Relaxed structures: Fr2NiCl6

Films of Fr2NiCl6 with (110) faces were cut to different thicknesses. Each has the bulk's composition, and bare surfaces. Indices refer to the conventional cell of the ordered crystal (Fm-3m). The in-plane lattice was held at the bulk's, and all atoms relaxed.

The (110) surface of Fr2NiCl6 (Fm-3m), 3.6 Å film, relaxed in HSE06:
9
Lattice="7.4822 0 0 0 10.5815 0 0 0 16.1387" pbc="T T F"
Cl 2.173 5.291 6.491
Cl 5.309 5.291 6.491
Fr 0 3.007 8.069
Cl 3.741 3.061 8.069
Ni 3.741 5.291 8.069
Cl 3.741 7.521 8.069
Fr 0 7.574 8.069
Cl 2.173 5.291 9.648
Cl 5.309 5.291 9.648

The (110) surface of Fr2NiCl6 (Fm-3m), 3.6 Å film, relaxed in PBEsol:
9
Lattice="7.2679 0 0 0 10.2784 0 0 0 16.1387" pbc="T T F"
Cl 2.073 5.139 6.491
Cl 5.195 5.139 6.491
Fr 0 2.881 8.069
Cl 3.634 2.917 8.069
Ni 3.634 5.139 8.069
Fr 0 7.398 8.069
Cl 3.634 7.361 8.069
Cl 2.073 5.139 9.647
Cl 5.195 5.139 9.647

The (110) surface of Fr2NiCl6 (Fm-3m), 3.6 Å film, relaxed in r2SCAN:
9
Lattice="7.3792 0 0 0 10.4358 0 0 0 16.1387" pbc="T T F"
Cl 2.114 5.218 6.48
Cl 5.266 5.218 6.48
Fr 0 2.904 8.069
Cl 3.69 2.974 8.069
Ni 3.69 5.218 8.069
Fr 0 7.531 8.069
Cl 3.69 7.462 8.069
Cl 2.114 5.218 9.659
Cl 5.266 5.218 9.659

The (110) surface of Fr2NiCl6 (Fm-3m), 3.6 Å film, relaxed in r2SCAN+rVV10:
9
Lattice="7.2371 0 0 0 10.2348 0 0 0 16.1387" pbc="T T F"
Cl 2.048 5.117 6.481
Cl 5.189 5.117 6.481
Fr 0 2.787 8.069
Cl 3.619 2.877 8.069
Ni 3.619 5.117 8.069
Fr 0 7.448 8.069
Cl 3.619 7.357 8.069
Cl 2.048 5.117 9.658
Cl 5.189 5.117 9.658

The (110) surface of Fr2NiCl6 (Fm-3m), 7.3 Å film, relaxed in HSE06:
18
Lattice="7.4822 0 0 0 10.5815 0 0 0 19.7732" pbc="T T F"
Cl 2.183 5.291 6.603
Cl 5.3 5.291 6.603
Fr 0 2.806 8.096
Cl 3.741 3.067 8.15
Cl 3.741 7.514 8.15
Fr 0 7.776 8.096
Ni 3.741 5.291 8.164
Cl 2.164 5.291 9.762
Cl 5.318 5.291 9.762
Cl 1.577 0 10.011
Cl 5.905 0 10.011
Ni 0 0 11.609
Cl 0 2.224 11.623
Cl 0 8.358 11.623
Fr 3.741 2.485 11.677
Fr 3.741 8.096 11.677
Cl 1.559 0 13.17
Cl 5.924 0 13.17

The (110) surface of Fr2NiCl6 (Fm-3m), 7.3 Å film, relaxed in PBEsol:
18
Lattice="7.2679 0 0 0 10.2784 0 0 0 19.7732" pbc="T T F"
Cl 2.083 5.139 6.626
Cl 5.185 5.139 6.626
Fr 0 2.704 8.129
Fr 0 7.574 8.129
Cl 3.634 2.92 8.176
Ni 3.634 5.139 8.19
Cl 3.634 7.358 8.176
Cl 2.059 5.139 9.781
Cl 5.209 5.139 9.781
Cl 1.575 0 9.992
Cl 5.693 0 9.992
Ni 0 0 11.584
Cl 0 2.219 11.597
Fr 3.634 2.435 11.645
Fr 3.634 7.844 11.645
Cl 0 8.059 11.597
Cl 1.551 0 13.147
Cl 5.717 0 13.147

The (110) surface of Fr2NiCl6 (Fm-3m), 7.3 Å film, relaxed in r2SCAN:
18
Lattice="7.3792 0 0 0 10.4358 0 0 0 19.7732" pbc="T T F"
Cl 2.125 5.218 6.581
Cl 5.254 5.218 6.581
Fr 0 2.73 8.089
Cl 3.69 2.979 8.148
Cl 3.69 7.457 8.148
Fr 0 7.705 8.089
Ni 3.69 5.218 8.154
Cl 2.097 5.218 9.759
Cl 5.282 5.218 9.759
Cl 1.592 0 10.014
Cl 5.787 0 10.014
Ni 0 0 11.619
Cl 0 2.239 11.625
Cl 0 8.196 11.625
Fr 3.69 2.488 11.684
Fr 3.69 7.948 11.684
Cl 1.564 0 13.193
Cl 5.815 0 13.193

The (110) surface of Fr2NiCl6 (Fm-3m), 7.3 Å film, relaxed in r2SCAN+rVV10:
18
Lattice="7.2371 0 0 0 10.2348 0 0 0 19.7732" pbc="T T F"
Cl 2.062 5.117 6.573
Cl 5.175 5.117 6.573
Fr 0 2.64 8.083
Ni 3.619 5.117 8.148
Fr 0 7.595 8.083
Cl 3.619 2.881 8.15
Cl 3.619 7.354 8.15
Cl 2.023 5.117 9.748
Cl 5.214 5.117 9.748
Cl 1.595 0 10.025
Cl 5.642 0 10.025
Ni 0 0 11.625
Cl 0 2.236 11.623
Cl 0 7.999 11.623
Fr 3.619 2.477 11.69
Fr 3.619 7.757 11.69
Cl 1.556 0 13.2
Cl 5.681 0 13.2

The (110) surface of Fr2NiCl6 (Fm-3m), 10.9 Å film, relaxed in HSE06:
27
Lattice="7.4822 0 0 0 10.5815 0 0 0 23.4077" pbc="T T F"
Cl 2.178 5.291 6.508
Cl 5.304 5.291 6.508
Fr 0 2.816 8.086
Cl 3.741 3.065 8.063
Ni 3.741 5.291 8.066
Cl 3.741 7.516 8.063
Fr 0 7.766 8.086
Cl 2.159 5.291 9.655
Cl 5.324 5.291 9.655
Cl 1.564 0 10.123
Cl 5.918 0 10.123
Ni 0 0 11.704
Cl 0 2.222 11.704
Fr 3.741 2.649 11.704
Fr 3.741 7.932 11.704
Cl 0 8.359 11.704
Cl 1.564 0 13.285
Cl 5.918 0 13.285
Cl 2.159 5.291 13.753
Cl 5.324 5.291 13.753
Fr 0 2.816 15.322
Cl 3.741 3.065 15.345
Ni 3.741 5.291 15.342
Cl 3.741 7.516 15.345
Fr 0 7.766 15.322
Cl 2.178 5.291 16.899
Cl 5.304 5.291 16.899

The (110) surface of Fr2NiCl6 (Fm-3m), 10.9 Å film, relaxed in PBEsol:
27
Lattice="7.2679 0 0 0 10.2784 0 0 0 23.4077" pbc="T T F"
Cl 2.076 5.139 6.575
Cl 5.192 5.139 6.575
Fr 0 2.713 8.143
Cl 3.634 2.92 8.129
Ni 3.634 5.139 8.132
Cl 3.634 7.359 8.129
Fr 0 7.566 8.143
Cl 2.055 5.139 9.717
Cl 5.213 5.139 9.717
Cl 1.559 0 10.124
Cl 5.709 0 10.124
Ni 0 0 11.704
Cl 0 2.219 11.704
Fr 3.634 2.578 11.704
Fr 3.634 7.7 11.704
Cl 0 8.06 11.704
Cl 1.559 0 13.284
Cl 5.709 0 13.284
Cl 2.055 5.139 13.691
Cl 5.213 5.139 13.691
Fr 0 2.713 15.265
Cl 3.634 2.92 15.279
Ni 3.634 5.139 15.275
Cl 3.634 7.359 15.279
Fr 0 7.566 15.265
Cl 2.076 5.139 16.833
Cl 5.192 5.139 16.833

The (110) surface of Fr2NiCl6 (Fm-3m), 10.9 Å film, relaxed in r2SCAN:
27
Lattice="7.3792 0 0 0 10.4358 0 0 0 23.4077" pbc="T T F"
Cl 2.119 5.218 6.52
Cl 5.26 5.218 6.52
Fr 0 2.739 8.092
Cl 3.69 2.977 8.087
Ni 3.69 5.218 8.088
Cl 3.69 7.458 8.087
Fr 0 7.697 8.092
Cl 2.095 5.218 9.686
Cl 5.284 5.218 9.686
Cl 1.576 0 10.113
Cl 5.803 0 10.113
Ni 0 0 11.704
Cl 0 2.24 11.704
Fr 3.69 2.612 11.704
Fr 3.69 7.824 11.704
Cl 0 8.196 11.704
Cl 1.576 0 13.295
Cl 5.803 0 13.295
Cl 2.095 5.218 13.721
Cl 5.284 5.218 13.721
Fr 0 2.739 15.316
Cl 3.69 2.977 15.321
Ni 3.69 5.218 15.32
Cl 3.69 7.458 15.321
Fr 0 7.697 15.316
Cl 2.119 5.218 16.887
Cl 5.26 5.218 16.887

The (110) surface of Fr2NiCl6 (Fm-3m), 10.9 Å film, relaxed in r2SCAN+rVV10:
27
Lattice="7.2371 0 0 0 10.2348 0 0 0 23.4077" pbc="T T F"
Cl 2.054 5.117 6.545
Cl 5.183 5.117 6.545
Fr 0 2.645 8.1
Cl 3.619 2.88 8.117
Ni 3.619 5.117 8.115
Cl 3.619 7.355 8.117
Fr 0 7.59 8.1
Cl 2.021 5.117 9.711
Cl 5.216 5.117 9.711
Cl 1.575 0 10.116
Cl 5.662 0 10.116
Ni 0 0 11.704
Cl 0 2.237 11.704
Fr 3.619 2.572 11.704
Fr 3.619 7.663 11.704
Cl 0 7.998 11.704
Cl 1.575 0 13.292
Cl 5.662 0 13.292
Cl 2.021 5.117 13.697
Cl 5.216 5.117 13.697
Fr 0 2.645 15.307
Cl 3.619 2.88 15.291
Ni 3.619 5.117 15.292
Cl 3.619 7.355 15.291
Fr 0 7.59 15.307
Cl 2.054 5.117 16.863
Cl 5.183 5.117 16.863

The (110) surface of Fr2NiCl6 (Fm-3m), 14.5 Å film, relaxed in HSE06:
36
Lattice="7.4822 0 0 0 10.5815 0 0 0 27.0422" pbc="T T F"
Cl 2.18 5.291 6.457
Cl 5.302 5.291 6.457
Fr 0 2.823 8
Cl 3.741 3.066 8.017
Ni 3.741 5.291 8.018
Cl 3.741 7.515 8.017
Fr 0 7.759 8
Cl 2.157 5.291 9.606
Cl 5.325 5.291 9.606
Cl 1.567 0 10.017
Cl 5.916 0 10.017
Ni 0 0 11.596
Cl 0 2.221 11.607
Cl 0 8.36 11.607
Fr 3.741 2.647 11.674
Fr 3.741 7.934 11.674
Cl 1.569 0 13.168
Cl 5.913 0 13.168
Cl 2.172 5.291 13.874
Cl 5.31 5.291 13.874
Fr 0 2.643 15.368
Cl 3.741 3.069 15.435
Ni 3.741 5.291 15.447
Cl 3.741 7.512 15.435
Fr 0 7.938 15.368
Cl 2.174 5.291 17.025
Cl 5.308 5.291 17.025
Cl 1.584 0 17.437
Cl 5.898 0 17.437
Ni 0 0 19.025
Cl 0 2.224 19.025
Fr 3.741 2.468 19.042
Fr 3.741 8.113 19.042
Cl 0 8.357 19.025
Cl 1.561 0 20.585
Cl 5.921 0 20.585

The (110) surface of Fr2NiCl6 (Fm-3m), 14.5 Å film, relaxed in PBEsol:
36
Lattice="7.2679 0 0 0 10.2784 0 0 0 27.0422" pbc="T T F"
Cl 2.08 5.139 6.586
Cl 5.188 5.139 6.586
Fr 0 2.712 8.133
Cl 3.634 2.92 8.145
Ni 3.634 5.139 8.146
Cl 3.634 7.359 8.145
Fr 0 7.566 8.133
Cl 2.053 5.139 9.729
Cl 5.215 5.139 9.729
Cl 1.564 0 10.081
Cl 5.703 0 10.081
Ni 0 0 11.658
Cl 0 2.219 11.665
Fr 3.634 2.576 11.716
Fr 3.634 7.703 11.716
Cl 0 8.06 11.665
Cl 1.565 0 13.229
Cl 5.703 0 13.229
Cl 2.069 5.139 13.813
Cl 5.199 5.139 13.813
Fr 0 2.563 15.326
Fr 0 7.715 15.326
Cl 3.634 2.92 15.377
Ni 3.634 5.139 15.384
Cl 3.634 7.358 15.377
Cl 2.07 5.139 16.961
Cl 5.198 5.139 16.961
Cl 1.581 0 17.313
Cl 5.687 0 17.313
Ni 0 0 18.896
Cl 0 2.22 18.898
Fr 3.634 2.427 18.91
Fr 3.634 7.851 18.91
Cl 0 8.059 18.898
Cl 1.554 0 20.457
Cl 5.714 0 20.457

The (110) surface of Fr2NiCl6 (Fm-3m), 14.5 Å film, relaxed in r2SCAN:
36
Lattice="7.3792 0 0 0 10.4358 0 0 0 27.0422" pbc="T T F"
Cl 2.121 5.218 6.491
Cl 5.259 5.218 6.491
Fr 0 2.742 8.035
Fr 0 7.694 8.035
Cl 3.69 2.979 8.066
Ni 3.69 5.218 8.063
Cl 3.69 7.457 8.066
Cl 2.093 5.218 9.661
Cl 5.287 5.218 9.661
Cl 1.583 0 10.042
Cl 5.796 0 10.042
Ni 0 0 11.629
Cl 0 2.239 11.639
Cl 0 8.197 11.639
Fr 3.69 2.611 11.694
Fr 3.69 7.825 11.694
Cl 1.577 0 13.217
Cl 5.802 0 13.217
Cl 2.112 5.218 13.825
Cl 5.267 5.218 13.825
Fr 0 2.607 15.348
Fr 0 7.829 15.348
Cl 3.69 2.979 15.404
Ni 3.69 5.218 15.413
Cl 3.69 7.457 15.404
Cl 2.106 5.218 17
Cl 5.273 5.218 17
Cl 1.597 0 17.381
Cl 5.782 0 17.381
Ni 0 0 18.979
Cl 0 2.239 18.976
Fr 3.69 2.476 19.007
Fr 3.69 7.96 19.007
Cl 0 8.197 18.976
Cl 1.569 0 20.551
Cl 5.81 0 20.551

The (110) surface of Fr2NiCl6 (Fm-3m), 14.5 Å film, relaxed in r2SCAN+rVV10:
36
Lattice="7.2371 0 0 0 10.2348 0 0 0 27.0422" pbc="T T F"
Cl 2.058 5.117 6.558
Cl 5.18 5.117 6.558
Fr 0 2.645 8.1
Cl 3.619 2.879 8.134
Ni 3.619 5.117 8.131
Cl 3.619 7.355 8.134
Fr 0 7.59 8.1
Cl 2.02 5.117 9.727
Cl 5.217 5.117 9.727
Cl 1.581 0 10.09
Cl 5.656 0 10.09
Ni 0 0 11.674
Cl 0 2.236 11.676
Fr 3.619 2.567 11.719
Fr 3.619 7.668 11.719
Cl 0 7.999 11.676
Cl 1.575 0 13.257
Cl 5.662 0 13.257
Cl 2.043 5.117 13.785
Cl 5.194 5.117 13.785
Fr 0 2.55 15.323
Fr 0 7.684 15.323
Cl 3.619 2.881 15.366
Ni 3.619 5.117 15.368
Cl 3.619 7.354 15.366
Cl 2.038 5.117 16.952
Cl 5.199 5.117 16.952
Cl 1.599 0 17.315
Cl 5.638 0 17.315
Ni 0 0 18.911
Cl 0 2.238 18.908
Fr 3.619 2.473 18.942
Fr 3.619 7.762 18.942
Cl 0 7.997 18.908
Cl 1.561 0 20.485
Cl 5.676 0 20.485
